Relaxed structures from a DFT study of the intrinsic stacking fault on (111) in a random zinc-blende GaAs0.5Sb0.5 alloy

They can include metastable forms and reference structures, such as a clean host or a free molecule. Learned potentials proposed many of the starting structures, and made any amorphous part.

The alloy (36 As, 72 Ga and 36 Sb atoms), relaxed in r2SCAN:
144
Lattice="12.5159 -7.2261 0 0 14.4521 0 2.086 1.2043 20.4732" pbc="T T T"
Ga 4.065 -2.308 0.323
Ga 10.415 1.042 0.261
Ga 2.22 1.289 0.335
Ga 0.172 4.843 0.329
Ga 1.998 8.49 0.32
Ga 6.244 1.195 0.438
Ga 10.5 8.436 0.405
Ga 8.314 -2.263 0.501
Ga 4.18 4.728 0.509
Ga 8.203 4.729 0.484
Ga 6.218 8.461 0.542
Ga 0.106 11.972 0.506
As 6.249 1.243 2.941
Sb 10.37 1.198 2.883
Sb 2.102 8.402 2.942
Sb 4.184 12.071 2.946
As 8.282 -2.362 2.975
Sb 12.546 -2.423 2.976
Sb 2.133 1.219 2.984
As 4.238 4.804 3.023
As 8.261 4.809 2.957
As 12.499 4.795 2.99
As 6.274 8.38 2.998
Sb 10.407 8.4 2.993
Ga 8.231 2.472 3.714
Ga 10.367 5.881 3.738
Ga 4.282 9.576 3.75
Ga 8.236 9.7 3.722
Ga 10.334 -1.251 3.808
Ga 6.316 -1.084 3.824
Ga 12.498 2.463 3.792
Ga 4.285 2.459 3.872
Ga 2.204 5.941 3.94
Ga 6.272 6.007 3.856
Ga 1.994 13.194 3.891
Ga 12.511 -4.837 3.975
As 6.196 -1.133 6.318
Sb 10.43 -1.241 6.444
As 4.166 2.422 6.364
Sb 8.26 2.419 6.371
Sb 12.542 2.398 6.419
As 2.155 5.92 6.448
As 6.222 5.955 6.388
Sb 10.424 6.043 6.396
Sb 4.184 9.612 6.374
Sb 8.344 9.659 6.359
As 2.116 13.323 6.367
As 12.58 -4.813 6.456
Ga 2.125 1.243 7.14
Ga 4.175 12.156 7.133
Ga 8.156 -2.328 7.234
Ga 6.117 1.166 7.201
Ga 12.65 4.902 7.216
Ga 6.285 8.281 7.2
Ga 12.631 -2.485 7.3
Ga 4.202 4.751 7.258
Ga 2.109 8.263 7.279
Ga 10.535 8.53 7.332
Ga 10.388 1.232 7.364
Ga 8.246 4.859 7.351
As 12.554 -2.393 9.797
As 10.443 1.231 9.841
Sb 2.07 1.296 9.803
As 4.166 4.785 9.772
Sb 12.482 4.824 9.822
As 2.06 8.325 9.759
Sb 6.293 8.327 9.824
Sb 4.202 12.025 9.789
Sb 8.361 -2.389 9.859
Sb 6.272 1.23 9.853
As 8.329 4.807 9.851
As 10.43 8.463 9.854
Ga 2.122 5.982 10.548
Ga 10.553 -1.126 10.571
Ga 12.543 2.29 10.551
Ga 6.219 5.841 10.626
Ga 4.072 9.507 10.592
Ga 12.408 -4.728 10.696
Ga 8.443 2.462 10.72
Ga 10.313 6.096 10.661
Ga 2.1 13.284 10.674
Ga 4.186 2.521 10.784
Ga 8.424 9.592 10.762
Ga 6.269 -1.192 10.886
As 10.373 6.063 13.136
As 12.479 -4.817 13.177
Sb 10.388 -1.225 13.206
As 8.288 2.424 13.227
Sb 12.458 2.44 13.172
Sb 2.099 5.967 13.184
Sb 6.269 5.962 13.247
Sb 4.219 9.635 13.225
As 6.298 -1.158 13.344
As 4.218 2.394 13.276
As 8.391 9.644 13.252
Sb 2.117 13.333 13.268
Ga 12.384 7.284 13.923
Ga 2.089 3.461 14.002
Ga 10.269 3.702 13.991
Ga 8.413 7.277 13.979
Ga 10.447 -3.711 14.082
Ga 12.496 -0.001 14.087
Ga 4.298 0.061 14.148
Ga 8.294 0.094 14.122
Ga 2.083 10.862 14.088
Ga 6.376 10.912 14.111
Ga 6.256 3.52 14.175
Ga 4.175 7.2 14.221
Sb 12.498 7.288 16.547
As 10.363 -3.608 16.559
As 4.308 0.014 16.636
As 8.275 -0.002 16.623
Sb 2.134 3.6 16.627
Sb 10.333 3.59 16.641
Sb 8.306 7.229 16.601
As 6.274 10.894 16.603
Sb 12.491 -0.021 16.687
As 6.255 3.565 16.682
As 4.209 7.22 16.687
Sb 2.147 10.83 16.693
Ga 12.394 -2.515 17.422
Ga 8.335 -2.399 17.351
Ga 2.247 1.105 17.399
Ga 6.188 8.536 17.385
Ga 6.285 1.222 17.524
Ga 12.481 4.841 17.475
Ga 4.303 4.869 17.517
Ga 10.387 8.559 17.472
Ga 4.294 12.137 17.494
Ga 10.278 1.114 17.556
Ga 8.208 4.779 17.61
Ga 2.187 8.339 17.571
Sb 8.324 -2.351 20.005
Sb 12.523 -2.341 20.037
Sb 2.197 1.163 20.013
As 10.358 1.22 20.04
As 6.297 1.252 20.008
As 4.275 4.834 20.013
As 2.118 8.401 20.018
Sb 6.228 8.407 20.022
As 4.185 12.067 20.001
As 8.27 4.755 20.109
Sb 12.505 4.785 20.084
Sb 10.407 8.425 20.083

The alloy (36 As, 72 Ga and 36 Sb atoms), relaxed in r2SCAN:
144
Lattice="12.5159 -7.2261 0 0 14.4521 0 -2.086 1.2043 20.4713" pbc="T T T"
Ga 4.068 -2.305 0.334
Ga 10.414 1.038 0.265
Ga 2.222 1.289 0.331
Ga 0.166 4.85 0.316
Ga 2 8.493 0.327
Ga 10.487 -6.007 0.417
Ga 6.234 1.186 0.446
Ga 8.307 -2.266 0.516
Ga 4.178 4.722 0.51
Ga 8.195 4.727 0.501
Ga 6.217 8.462 0.522
Ga 0.112 11.972 0.48
Sb 10.37 1.186 2.886
Sb 4.201 -2.377 2.964
As 8.272 -2.365 2.996
Sb 2.157 1.214 2.976
As 6.243 1.229 2.954
Sb 0.029 4.811 2.958
As 4.243 4.794 3.024
As 8.251 4.809 2.975
Sb 2.114 8.403 2.952
As 6.277 8.387 2.974
Sb 10.395 8.412 3.008
As -0.004 12.018 2.953
Ga 8.223 2.456 3.71
Ga 10.388 5.873 3.698
Ga 10.329 -1.267 3.818
Ga 4.303 9.578 3.752
Ga -0.02 9.695 3.768
Ga 8.209 9.705 3.757
Ga 6.324 -1.082 3.893
Ga 0.021 2.391 3.928
Ga 4.297 2.454 3.904
Ga 2.209 5.927 3.925
Ga 6.252 6.039 3.854
Ga 1.996 13.188 3.877
Sb 10.469 6.035 6.338
Sb 8.305 -4.791 6.407
As 2.113 -1.134 6.35
As 6.21 -1.134 6.412
As 0.108 2.422 6.398
As 4.178 2.418 6.409
Sb 8.252 2.409 6.36
As 2.163 5.899 6.428
As 6.181 6.022 6.387
Sb 0.037 9.63 6.39
Sb 4.211 9.619 6.377
Sb 10.432 -1.258 6.455
Ga 2.127 1.219 7.148
Ga 10.569 -5.905 7.173
Ga 4.145 -2.3 7.152
Ga 8.229 4.906 7.174
Ga 2.126 8.252 7.181
Ga 0.159 12.115 7.239
Ga 6.123 1.18 7.306
Ga 10.406 1.23 7.32
Ga 0.128 4.724 7.289
Ga 4.209 4.761 7.285
Ga 8.186 -2.336 7.357
Ga 6.257 8.309 7.381
Sb 10.414 -5.909 9.82
Sb 4.218 -2.395 9.807
As 8.319 -2.367 9.834
As 10.383 1.139 9.786
Sb 2.128 1.239 9.822
As 6.25 1.217 9.803
As 0.001 4.785 9.788
As 4.186 4.783 9.813
Sb 8.268 4.823 9.793
Sb 2.106 8.327 9.811
As 6.237 8.407 9.886
Sb 0.044 12.021 9.86
Ga 10.446 -1.232 10.521
Ga 8.332 2.3 10.547
Ga 6.348 -1.107 10.621
Ga 2.073 5.834 10.601
Ga 10.417 6.059 10.639
Ga -0.104 9.501 10.628
Ga 8.209 -4.731 10.687
Ga 4.28 2.458 10.722
Ga 6.13 6.064 10.708
Ga 4.242 9.588 10.745
Ga 0.031 2.517 10.784
Ga 2.136 -1.186 10.867
Sb 10.438 -1.258 13.165
Sb 6.203 -1.215 13.239
As 4.119 2.425 13.231
Sb 8.268 2.444 13.169
Sb 2.107 5.957 13.23
As 6.194 6.052 13.169
Sb 10.449 6.102 13.242
Sb 0.048 9.629 13.249
As 4.214 9.649 13.239
As 8.297 9.632 13.171
As 2.14 -1.153 13.331
As 0.054 2.391 13.274
Ga 8.212 7.281 13.926
Ga 10.431 -3.766 13.984
Ga 6.091 3.697 14.016
Ga 4.236 7.283 13.984
Ga 8.328 0.003 14.087
Ga 0.124 0.052 14.128
Ga 4.116 0.104 14.142
Ga 10.418 3.636 14.081
Ga 6.269 10.741 14.081
Ga 2.209 10.919 14.107
Ga 2.09 3.521 14.174
Ga 0.007 7.185 14.212
Sb 8.332 7.287 16.549
Sb 10.481 -3.623 16.613
As 0.137 0.012 16.623
As 4.105 0 16.634
Sb 4.137 7.229 16.605
As 6.193 10.842 16.559
As 2.109 10.895 16.599
Sb 8.326 -0.018 16.688
As 2.087 3.565 16.681
Sb 6.163 3.585 16.659
Sb 10.492 3.609 16.689
As 0.042 7.215 16.68
Ga 10.594 -6.115 17.395
Ga 8.223 -2.514 17.416
Ga 4.166 -2.398 17.35
Ga 2.016 8.535 17.382
Ga 2.111 1.22 17.519
Ga 8.31 4.841 17.483
Ga 0.133 4.867 17.513
Ga 6.22 8.556 17.472
Ga 0.129 12.137 17.488
Ga 6.109 1.11 17.568
Ga 10.538 1.117 17.564
Ga 4.036 4.778 17.616
Sb 4.149 -2.347 20.003
Sb 8.343 -2.337 20.033
Sb -1.985 1.174 20.012
As 2.119 1.249 20.002
As 10.462 1.182 20.011
As 0.097 4.834 20.009
Sb 2.049 8.403 20.019
As 0.021 12.066 19.995
As 6.181 1.215 20.051
As 4.094 4.749 20.115
Sb 8.325 4.784 20.091
Sb 6.234 8.419 20.081

The alloy (36 As, 72 Ga and 36 Sb atoms), relaxed in r2SCAN:
144
Lattice="12.5159 -7.2261 0 0 14.4521 0 0 -2.4087 20.4713" pbc="T T T"
Ga 4.066 -2.301 0.33
Ga 10.41 1.04 0.277
Ga 2.219 1.283 0.335
Ga 0.166 4.834 0.323
Ga 1.999 8.491 0.308
Ga 10.496 -6.018 0.426
Ga 6.238 1.182 0.444
Ga 8.302 -2.268 0.505
Ga 4.183 4.714 0.516
Ga 8.207 4.723 0.476
Ga 6.223 8.461 0.531
Ga 0.109 11.98 0.494
Sb 10.362 1.2 2.903
As 8.265 4.809 2.944
Sb 2.108 8.41 2.922
Sb 10.407 -6.049 3.021
Sb 4.193 -2.365 2.959
As 8.268 -2.365 2.98
Sb 2.141 1.211 2.985
As 6.244 1.227 2.953
Sb 0.024 4.787 2.964
As 4.247 4.783 3.03
As 12.504 4.811 2.973
As 6.285 8.39 2.985
Ga 8.205 2.479 3.72
Ga 10.369 5.873 3.739
Ga 4.293 9.587 3.722
Ga 8.233 -4.741 3.756
Ga 10.325 -1.271 3.793
Ga 12.506 2.483 3.761
Ga 6.283 6.02 3.824
Ga 1.995 -1.258 3.905
Ga 6.325 -1.084 3.885
Ga 4.287 2.427 3.909
Ga 2.201 5.939 3.887
Ga 0.017 2.377 3.988
As 6.235 5.975 6.341
Sb 4.194 9.629 6.339
Sb 8.33 -4.784 6.406
Sb 10.423 -1.264 6.421
As 2.116 -1.139 6.386
As 6.21 -1.138 6.404
As 4.173 2.381 6.415
Sb 8.225 2.442 6.376
As 2.157 5.915 6.377
Sb 10.43 6.023 6.398
Sb 0.053 9.65 6.378
As 0.093 2.397 6.472
Ga 4.218 4.764 7.142
Ga 4.163 -2.306 7.17
Ga 2.126 1.199 7.24
Ga 10.398 1.243 7.198
Ga 2.13 8.255 7.181
Ga 6.251 8.276 7.213
Ga 10.546 -5.936 7.294
Ga 6.137 1.157 7.329
Ga 0.13 4.745 7.256
Ga 0.142 12.129 7.26
Ga 8.18 -2.326 7.359
Ga 8.227 4.888 7.366
As 12.507 -2.486 9.743
As 10.461 -5.975 9.792
Sb 4.204 -2.355 9.836
As 8.329 -2.368 9.838
As 2.078 1.185 9.759
As 6.234 1.172 9.837
Sb 10.358 1.209 9.811
Sb 4.21 4.745 9.789
Sb 2.108 8.361 9.819
Sb 6.315 8.4 9.844
As 8.296 4.847 9.877
Sb 12.503 4.927 9.881
Ga 10.447 -1.32 10.536
Ga 0.038 2.391 10.531
Ga 8.46 -4.727 10.572
Ga 4.136 2.248 10.59
Ga 1.992 5.87 10.644
Ga 12.514 2.427 10.651
Ga 8.201 2.474 10.667
Ga 10.293 6.13 10.683
Ga 2.12 -1.072 10.799
Ga 6.352 -1.145 10.757
Ga 6.321 5.971 10.819
Ga 4.203 9.637 10.816
As 8.279 2.448 13.14
Sb 8.298 -4.832 13.206
Sb 10.371 -1.179 13.162
Sb 0.013 2.362 13.172
Sb 4.182 2.357 13.224
As 10.379 6.028 13.169
As 2.14 -1.21 13.284
As 6.204 -1.184 13.25
Sb 2.136 6.007 13.261
As 6.293 6.026 13.289
Sb 0.027 9.708 13.251
As 4.219 9.682 13.297
Ga 10.298 3.671 13.91
Ga 12.514 -7.371 13.987
Ga 8.19 0.09 13.997
Ga 6.321 3.656 13.995
Ga 10.41 -3.616 14.088
Ga 6.202 -3.52 14.12
Ga 12.509 0.018 14.089
Ga 8.356 7.134 14.087
Ga 4.286 7.312 14.115
Ga 2.216 10.895 14.121
Ga 4.174 -0.079 14.178
Ga 2.091 3.573 14.236
Sb 10.416 3.679 16.537
As 6.189 -3.612 16.62
Sb 0.048 -0.003 16.616
Sb 8.253 -0.019 16.646
Sb 6.223 3.614 16.613
As 8.277 7.237 16.562
As 4.188 7.29 16.605
As 2.224 10.857 16.616
Sb 10.406 -3.632 16.689
As 4.172 -0.039 16.682
As 2.125 3.605 16.699
Sb 0.064 7.221 16.694
Ga 10.307 -6.128 17.424
Ga 4.104 4.926 17.388
Ga 6.248 8.446 17.351
Ga 0.163 11.953 17.384
Ga 4.197 -2.388 17.512
Ga 10.4 1.231 17.476
Ga 2.219 1.254 17.522
Ga 8.308 4.949 17.468
Ga 2.21 8.532 17.492
Ga 8.192 -2.497 17.556
Ga 6.126 1.163 17.618
Ga 0.099 4.728 17.575
Sb 10.427 -5.961 20.039
As 4.207 -2.363 19.999
As 8.269 -2.399 20.043
As 2.187 1.214 20.015
As 0.026 4.784 20.022
Sb 4.143 4.785 20.025
As 2.101 8.458 19.997
Sb 6.231 8.487 20.002
Sb 0.105 12.008 20.002
As 6.186 1.13 20.115
Sb 10.422 1.167 20.084
Sb 8.326 4.806 20.079

The alloy (36 As, 72 Ga and 36 Sb atoms), relaxed in r2SCAN:
144
Lattice="12.5159 -7.2261 0 0 14.4521 0 -2.086 1.2043 20.4715" pbc="T T T"
Ga 4.07 -2.303 0.312
Ga 10.413 1.034 0.295
Ga 0.17 4.848 0.322
Ga 2.007 8.49 0.31
Ga 10.503 -6.014 0.412
Ga 6.232 1.187 0.446
Ga 2.224 1.292 0.352
Ga 8.314 -2.274 0.515
Ga 4.181 4.73 0.515
Ga 8.202 4.723 0.487
Ga 6.226 8.461 0.549
Ga 0.11 11.972 0.492
Sb 4.193 -2.36 2.939
Sb 10.362 1.186 2.92
Sb 2.114 8.41 2.929
As 8.277 -2.377 2.992
Sb 2.142 1.224 3.001
As 6.225 1.237 2.951
Sb 0.03 4.809 2.965
As 4.238 4.814 3.027
As 8.252 4.804 2.959
As 6.28 8.39 3.009
Sb 10.417 8.401 3.003
As -0.013 12.024 2.97
Ga 8.201 2.462 3.714
Ga 10.369 5.87 3.717
Ga 4.289 9.604 3.728
Ga 8.249 -4.762 3.755
Ga 10.329 -1.282 3.819
Ga -0.007 9.695 3.765
Ga 6.326 -1.085 3.856
Ga 4.279 2.481 3.898
Ga 2.2 5.95 3.919
Ga 6.27 6.021 3.856
Ga 1.994 13.19 3.875
Ga 0.01 2.401 3.969
As 2.119 -1.128 6.334
As 6.22 -1.135 6.346
Sb 10.426 6.034 6.349
Sb 4.186 9.651 6.333
Sb 8.356 -4.812 6.392
Sb 10.439 -1.28 6.442
As 0.088 2.42 6.436
As 4.161 2.45 6.386
Sb 8.223 2.407 6.352
As 2.158 5.941 6.405
As 6.206 5.982 6.373
Sb 0.052 9.637 6.372
Ga 4.167 0.066 7.102
Ga 6.261 -3.463 7.186
Ga 0.124 0.065 7.157
Ga 2.117 3.589 7.25
Ga 10.399 3.573 7.208
Ga 0.143 7.147 7.241
Ga 4.181 7.146 7.178
Ga 2.121 11.018 7.206
Ga 8.234 -0.056 7.289
Ga 6.11 3.671 7.302
Ga 8.199 7.159 7.294
Ga 10.57 -3.746 7.371
As -0.019 7.131 9.723
Sb 6.329 -3.594 9.816
As 8.348 -0.014 9.761
Sb 0.01 0.06 9.802
Sb 4.176 0.076 9.777
Sb 10.368 3.546 9.806
As 2.063 3.627 9.779
As 6.183 3.631 9.809
Sb 4.17 7.174 9.822
As 8.31 7.206 9.802
Sb 2.087 10.847 9.848
As 10.488 -3.639 9.865
Ga 10.418 -1.214 10.508
Ga 8.172 2.331 10.541
Ga 6.355 -1.12 10.644
Ga 1.963 5.942 10.585
Ga 10.346 6.059 10.581
Ga -0.011 9.443 10.61
Ga 0.052 2.521 10.736
Ga 4.109 2.557 10.708
Ga 6.342 5.953 10.69
Ga 8.462 9.565 10.671
Ga 2.094 -1.17 10.849
Ga 4.214 9.634 10.794
Sb 10.432 -1.249 13.169
As 4.082 2.445 13.234
Sb 8.23 2.444 13.175
Sb 2.083 5.983 13.227
As 6.249 6.032 13.171
Sb 10.455 6.1 13.21
Sb 0.069 9.614 13.248
As 8.351 9.587 13.175
As 2.135 -1.156 13.329
Sb 6.195 -1.216 13.263
As 0.064 2.39 13.251
As 4.218 9.648 13.28
Ga 10.451 -3.768 13.986
Ga 10.415 3.628 14.039
Ga 6.071 3.695 14.039
Ga 4.257 7.263 13.955
Ga 8.241 7.259 13.979
Ga 8.321 0.006 14.099
Ga 0.123 0.054 14.119
Ga 4.1 0.115 14.145
Ga 6.302 10.725 14.065
Ga 2.209 10.92 14.133
Ga 2.07 3.539 14.176
Ga -0.005 7.19 14.247
As 6.207 10.836 16.549
Sb 10.489 -3.62 16.615
As 0.133 0.013 16.614
As 4.1 0.004 16.639
Sb 4.145 7.222 16.586
Sb 8.34 7.28 16.588
As 2.109 10.901 16.615
Sb 8.321 -0.016 16.698
As 2.077 3.578 16.681
Sb 6.15 3.584 16.676
Sb 10.493 3.606 16.659
As 0.037 7.22 16.707
Ga 4.177 -2.401 17.347
Ga 10.604 -6.111 17.402
Ga 8.23 -2.517 17.417
Ga 2.028 8.534 17.378
Ga 2.104 1.228 17.515
Ga 8.316 4.823 17.486
Ga 0.131 4.87 17.53
Ga 6.218 8.556 17.477
Ga 0.12 12.14 17.485
Ga 6.105 1.109 17.58
Ga 10.53 1.125 17.573
Ga 4.029 4.783 17.623
Sb 4.158 -2.355 20.003
Sb 8.352 -2.344 20.033
Sb -1.968 1.17 20.016
As 10.46 1.182 20.02
As 2.117 1.255 19.999
As 0.103 4.834 20.022
Sb 2.068 8.405 20.018
As 0.016 12.067 19.99
As 6.184 1.211 20.064
As 4.094 4.751 20.118
Sb 8.334 4.771 20.096
Sb 6.239 8.42 20.088

The alloy (36 As, 72 Ga and 36 Sb atoms), relaxed in r2SCAN:
144
Lattice="12.5159 -7.2261 0 0 14.4521 0 0 -2.4087 20.472" pbc="T T T"
Ga 4.068 -2.296 0.318
Ga 10.41 1.039 0.286
Ga 2.225 1.291 0.339
Ga 0.166 4.846 0.336
Ga 1.997 8.495 0.316
Ga 10.5 -6.01 0.412
Ga 6.233 1.191 0.441
Ga 8.312 -2.273 0.515
Ga 4.181 4.729 0.514
Ga 8.198 4.723 0.492
Ga 6.227 8.46 0.544
Ga 0.11 11.975 0.493
Sb 4.196 -2.36 2.945
As 6.232 1.234 2.948
Sb 10.366 1.189 2.91
Sb 2.109 8.418 2.934
Sb 10.415 -6.055 3.004
As 8.282 -2.383 2.991
Sb 2.151 1.22 2.992
Sb 0.028 4.803 2.98
As 4.24 4.807 3.026
As 8.252 4.796 2.963
As 12.507 4.795 2.971
As 6.283 8.382 3.001
Ga 8.207 2.454 3.72
Ga 10.37 5.864 3.709
Ga 4.296 9.6 3.723
Ga 8.242 -4.769 3.759
Ga 10.325 -1.269 3.819
Ga 6.336 -1.086 3.848
Ga 12.502 2.471 3.783
Ga 1.995 -1.26 3.878
Ga 4.288 2.474 3.903
Ga 2.204 5.958 3.908
Ga 6.271 6.016 3.853
Ga 0.015 2.385 3.964
As 2.116 -1.127 6.336
As 6.228 -1.13 6.336
Sb 10.424 6.025 6.341
Sb 4.193 9.651 6.328
Sb 8.336 -4.815 6.396
Sb 10.425 -1.249 6.443
As 0.091 2.405 6.426
As 4.179 2.445 6.392
Sb 8.232 2.4 6.363
As 2.162 5.96 6.388
As 6.212 5.98 6.37
Sb 0.037 9.645 6.395
Ga 4.176 0.048 7.098
Ga 6.249 -3.441 7.197
Ga 0.109 0.044 7.172
Ga 2.123 3.605 7.193
Ga 4.194 7.147 7.18
Ga 2.127 11.014 7.192
Ga 10.564 -3.729 7.3
Ga 8.211 -0.049 7.338
Ga 10.384 3.583 7.252
Ga 6.137 3.676 7.311
Ga 0.146 7.148 7.251
Ga 8.208 7.144 7.294
As 12.506 -0.098 9.738
As 2.076 3.655 9.691
Sb 12.509 -7.187 9.824
Sb 6.324 -3.569 9.832
As 10.472 -3.617 9.771
As 8.312 -0.011 9.829
Sb 4.195 0.05 9.772
As 6.224 3.648 9.824
Sb 4.193 7.181 9.828
As 8.32 7.184 9.805
Sb 2.107 10.841 9.83
Sb 10.358 3.562 9.86
Ga 10.403 -1.215 10.49
Ga 8.474 -4.896 10.561
Ga 0.045 2.56 10.566
Ga 4.117 2.563 10.567
Ga 1.996 5.943 10.579
Ga 0.003 9.458 10.588
Ga 8.182 2.33 10.659
Ga 6.351 5.97 10.746
Ga 10.328 6.066 10.715
Ga 2.106 -1.184 10.84
Ga 6.334 -1.132 10.794
Ga 4.227 9.632 10.813
Sb 10.35 -1.153 13.142
As 8.269 2.412 13.149
Sb 8.298 -4.868 13.208
Sb 0.022 2.387 13.204
Sb 4.168 2.405 13.216
Sb 2.133 6.017 13.228
As 10.392 6 13.203
Sb 0.032 9.669 13.212
As 2.134 -1.247 13.319
As 6.189 -1.187 13.284
As 6.314 6.025 13.251
As 4.227 9.666 13.305
Ga 10.304 3.631 13.91
Ga 0.001 -0.145 13.997
Ga 8.177 0.081 14.037
Ga 6.327 3.661 13.989
Ga 10.398 -3.6 14.067
Ga 6.203 -3.535 14.128
Ga 12.503 0.002 14.099
Ga 8.365 7.112 14.107
Ga 4.296 7.294 14.104
Ga 2.213 10.857 14.132
Ga 4.158 -0.061 14.159
Ga 2.091 3.603 14.262
Sb 10.424 3.658 16.54
As 6.192 -3.623 16.627
Sb 0.052 -0.004 16.624
Sb 6.227 3.617 16.609
As 8.28 7.222 16.576
As 4.194 7.281 16.599
As 2.22 10.84 16.622
Sb 10.397 -3.625 16.675
As 4.165 -0.027 16.67
Sb 8.249 -0.031 16.675
As 2.128 3.617 16.717
Sb 0.062 7.211 16.702
Ga 10.309 -6.121 17.416
Ga 4.113 4.929 17.397
Ga 6.25 8.435 17.358
Ga 0.165 11.947 17.388
Ga 4.196 -2.385 17.497
Ga 10.4 1.221 17.493
Ga 2.217 1.261 17.529
Ga 8.317 4.934 17.476
Ga 2.214 8.519 17.493
Ga 8.188 -2.507 17.577
Ga 6.12 1.169 17.616
Ga 0.092 4.725 17.58
Sb 10.434 -5.95 20.033
As 4.206 -2.354 19.987
As 2.185 1.225 20.023
As 0.024 4.791 20.027
Sb 4.145 4.798 20.032
As 2.104 8.457 19.996
Sb 6.237 8.487 20.01
Sb 0.111 12.01 20.008
As 8.267 -2.4 20.061
As 6.179 1.14 20.113
Sb 10.417 1.168 20.1
Sb 8.328 4.805 20.087

The alloy (36 As, 72 Ga and 36 Sb atoms), relaxed in r2SCAN:
144
Lattice="12.5159 -7.2261 0 0 14.4521 0 2.086 1.2043 20.4721" pbc="T T T"
Ga 4.067 -2.298 0.322
Ga 10.409 1.032 0.276
Ga 2.221 1.294 0.346
Ga 0.16 4.847 0.324
Ga 1.998 8.492 0.32
Ga 6.23 1.191 0.445
Ga 10.503 8.437 0.426
Ga 8.312 -2.272 0.514
Ga 4.181 4.73 0.511
Ga 8.197 4.718 0.479
Ga 6.224 8.456 0.547
Ga 0.107 11.968 0.492
Sb 10.364 1.183 2.901
Sb 2.115 8.417 2.943
Sb 4.197 12.1 2.947
As 8.284 -2.377 2.99
Sb 12.537 -2.416 2.967
Sb 2.147 1.229 2.997
As 6.229 1.24 2.951
As 4.243 4.815 3.025
As 8.256 4.797 2.95
As 12.508 4.795 2.973
As 6.288 8.383 3.003
Sb 10.424 8.399 3.016
Ga 8.21 2.455 3.709
Ga 10.369 5.861 3.71
Ga 4.304 9.608 3.723
Ga 10.323 -1.272 3.83
Ga 12.495 2.466 3.77
Ga 8.248 9.687 3.752
Ga 6.338 -1.083 3.851
Ga 4.282 2.484 3.898
Ga 2.195 5.946 3.908
Ga 6.282 6.013 3.855
Ga 1.996 13.2 3.885
Ga 12.533 -4.822 3.974
As 6.237 -1.129 6.34
Sb 10.415 6.022 6.342
Sb 4.205 9.657 6.323
As 2.116 13.338 6.345
As 12.605 -4.802 6.441
As 4.165 2.45 6.389
Sb 8.229 2.394 6.351
Sb 12.531 2.408 6.376
As 2.143 5.933 6.391
As 6.222 5.968 6.371
Sb 8.348 9.641 6.39
Sb 10.42 -1.265 6.459
Ga 4.195 0.064 7.099
Ga 4.18 7.132 7.115
Ga 2.108 11.004 7.141
Ga 12.609 7.291 7.152
Ga 6.274 11.012 7.204
Ga 12.652 -0.083 7.253
Ga 8.22 -0.044 7.347
Ga 2.124 3.586 7.265
Ga 6.128 3.649 7.303
Ga 10.369 3.58 7.251
Ga 8.21 7.164 7.302
Ga 10.562 -3.739 7.352
As 12.49 -0.101 9.74
Sb 4.185 7.148 9.734
As 10.472 -3.627 9.839
As 8.329 -0.003 9.842
Sb 4.241 0.077 9.772
As 2.084 3.626 9.8
As 6.221 3.605 9.816
As 8.327 7.214 9.818
Sb 12.483 7.293 9.792
Sb 2.084 10.819 9.76
Sb 6.359 10.894 9.841
Sb 10.329 3.552 9.861
Ga 10.399 -1.221 10.529
Ga 12.493 2.235 10.571
Ga 6.344 5.94 10.614
Ga 1.994 5.963 10.569
Ga 4.231 9.602 10.636
Ga 12.543 -4.682 10.696
Ga 8.169 2.322 10.719
Ga 4.157 2.55 10.718
Ga 10.329 6.056 10.688
Ga 8.476 9.573 10.704
Ga 2.109 13.278 10.654
Ga 6.368 -1.123 10.815
As 12.51 -4.815 13.19
Sb 10.351 -1.228 13.19
As 4.21 2.394 13.242
As 8.226 2.394 13.239
Sb 12.446 2.431 13.193
Sb 2.073 5.964 13.208
Sb 6.299 5.979 13.249
As 10.383 6.058 13.167
As 8.409 9.641 13.224
As 6.312 -1.146 13.307
Sb 4.25 9.644 13.265
Sb 2.12 13.326 13.261
Ga 12.399 7.283 13.942
Ga 2.102 3.458 14.023
Ga 10.237 3.684 13.979
Ga 8.432 7.29 14.003
Ga 10.459 -3.712 14.07
Ga 12.467 -0.014 14.097
Ga 4.306 0.062 14.126
Ga 2.086 10.857 14.09
Ga 6.405 10.928 14.109
Ga 8.274 0.086 14.157
Ga 6.23 3.525 14.173
Ga 4.179 7.194 14.212
As 10.369 -3.611 16.553
As 4.314 0.016 16.621
As 8.275 -0.007 16.646
Sb 2.145 3.6 16.642
Sb 10.319 3.579 16.635
Sb 8.317 7.238 16.618
Sb 12.509 7.287 16.563
As 6.293 10.904 16.602
Sb 12.478 -0.025 16.696
As 6.243 3.575 16.679
As 4.213 7.222 16.683
Sb 2.151 10.834 16.694
Ga 12.395 -2.522 17.423
Ga 8.347 -2.403 17.366
Ga 2.257 1.104 17.407
Ga 6.19 8.543 17.383
Ga 6.28 1.228 17.518
Ga 12.473 4.83 17.471
Ga 4.303 4.877 17.531
Ga 10.4 8.563 17.484
Ga 4.305 12.14 17.488
Ga 10.272 1.112 17.576
Ga 8.203 4.779 17.607
Ga 2.184 8.339 17.562
Sb 8.323 -2.356 20.017
Sb 12.516 -2.348 20.037
Sb 2.198 1.165 20.021
As 6.288 1.257 20.001
As 4.269 4.839 20.024
As 2.112 8.402 20.013
Sb 6.227 8.409 20.022
As 4.19 12.068 19.996
As 10.348 1.213 20.058
As 8.262 4.749 20.106
Sb 12.499 4.773 20.083
Sb 10.414 8.42 20.094
